Relaxed structures: Pnnm RuP2(101) on Cmme Pb2OClF(010)

1 cell of RuP2(101) on 1 of Pb2OClF(010), with [10-1] along [100]; the film is strained by −2.4% and −2.7% in the plane and +0.7% along its normal. The learned potential PET-MAD placed the film on the substrate, for up to three pairs of terminations. DFT then relaxed up to 6 Å on each side of the interface, with the rest of the substrate held and the rest of the film rigid, and the same atoms of each slab alone.

The interface (6 Cl, 6 F, 6 O, 36 P, 12 Pb and 18 Ru atoms), relaxed in r2SCAN+rVV10:
84
Lattice="5.7265 0 0 0 5.7346 0 0 0 53.76" pbc="T T F"
Cl 0.005 4.505 6.526
Pb 0 1.211 7.95
Pb 2.863 4.424 8
O 1.449 0.045 9.284
O 4.272 0.05 9.283
F 1.478 2.909 9.307
F 4.249 2.906 9.31
Pb 2.86 1.296 10.616
Pb 5.723 4.495 10.569
Cl 0 1.28 12.443
Cl 2.863 4.455 12.443
Pb 2.863 1.272 14.257
Pb 0 4.463 14.257
O 1.432 0 15.56
O 4.295 0 15.56
F 1.432 2.867 15.56
F 4.295 2.867 15.56
Pb 0 1.272 16.862
Pb 2.863 4.463 16.862
Cl 2.863 1.28 18.676
Cl 0 4.455 18.676
Pb 5.723 1.247 20.512
Pb 2.847 4.448 20.469
F 4.25 2.849 21.766
F 1.447 2.854 21.812
O 1.447 5.693 21.81
O 4.26 5.704 21.769
Pb 2.873 1.287 23.108
Pb 5.705 4.473 23.085
Cl 0.018 1.396 24.282
P 0.373 4.342 26.342
P 3.198 5.731 26.27
Ru 5.35 0.744 26.659
Ru 2.469 3.679 26.744
P 1.787 1.493 27.017
P 4.623 2.899 27.012
P 4.626 0.042 28.741
P 1.768 4.362 28.776
Ru 1.066 0.779 29.185
Ru 3.943 3.627 29.198
P 3.238 1.486 29.619
P 0.373 2.911 29.626
P 0.29 0.057 31.296
P 3.159 4.351 31.298
Ru 2.454 0.772 31.723
Ru 5.321 3.636 31.725
P 1.76 2.93 32.15
P 4.62 1.479 32.151
P 1.679 0.057 33.828
P 4.549 4.351 33.831
Ru 3.843 0.772 34.256
Ru 0.984 3.636 34.258
P 0.282 1.479 34.683
P 3.149 2.93 34.682
P 3.068 0.057 36.36
P 0.211 4.351 36.363
Ru 5.232 0.772 36.788
Ru 2.373 3.636 36.79
P 1.671 1.479 37.215
P 4.538 2.93 37.214
P 4.457 0.057 38.892
P 1.601 4.351 38.895
Ru 0.895 0.772 39.32
Ru 3.763 3.636 39.322
P 3.061 1.479 39.748
P 0.201 2.93 39.747
P 0.12 0.057 41.425
P 2.99 4.351 41.427
Ru 2.284 0.772 41.852
Ru 5.152 3.636 41.854
P 4.45 1.479 42.28
P 1.59 2.93 42.279
P 1.539 0.049 43.956
P 4.408 4.361 43.958
Ru 3.691 0.767 44.35
Ru 0.831 3.643 44.35
P 0.13 1.488 44.792
P 2.996 2.923 44.793
P 3.01 0.032 46.67
P 0.148 4.379 46.673
Ru 5.154 0.824 46.787
Ru 2.293 3.586 46.79
P 1.536 1.51 47.264
P 4.398 2.902 47.269

The strained slab of Pnnm RuP2(101) alone (36 P and 18 Ru atoms), relaxed in r2SCAN+rVV10:
54
Lattice="5.7265 0 0 0 5.7346 0 0 0 34.56" pbc="T T F"
P 3.149 0.045 6.763
P 0.285 4.38 6.763
Ru 5.252 0.736 7.194
Ru 2.389 3.689 7.194
P 1.708 1.504 7.475
P 4.571 2.921 7.475
P 4.606 0.06 9.242
P 1.743 4.366 9.242
Ru 1.055 0.786 9.689
Ru 3.919 3.64 9.69
P 3.214 1.504 10.113
P 0.352 2.922 10.114
P 0.271 0.068 11.788
P 3.141 4.362 11.79
Ru 2.435 0.782 12.215
Ru 5.303 3.646 12.217
P 4.601 1.489 12.643
P 1.742 2.94 12.642
P 1.66 0.068 14.32
P 4.53 4.362 14.323
Ru 3.824 0.782 14.748
Ru 0.966 3.646 14.75
P 0.264 1.489 15.175
P 3.131 2.94 15.174
P 3.049 0.068 16.852
P 0.193 4.362 16.855
Ru 5.213 0.782 17.28
Ru 2.355 3.646 17.282
P 1.653 1.489 17.708
P 4.52 2.94 17.706
P 4.439 0.068 19.384
P 1.582 4.362 19.387
Ru 0.876 0.782 19.812
Ru 3.744 3.646 19.814
P 3.042 1.489 20.24
P 0.182 2.94 20.239
P 0.101 0.068 21.917
P 2.971 4.362 21.919
Ru 2.265 0.782 22.344
Ru 5.133 3.646 22.346
P 4.431 1.489 22.772
P 1.572 2.94 22.771
P 1.521 0.059 24.448
P 4.389 4.371 24.45
Ru 3.672 0.777 24.842
Ru 0.812 3.653 24.842
P 0.111 1.498 25.284
P 2.977 2.933 25.285
P 2.991 0.042 27.163
P 0.13 4.389 27.165
Ru 5.135 0.834 27.279
Ru 2.274 3.596 27.282
P 1.517 1.52 27.757
P 4.38 2.913 27.762
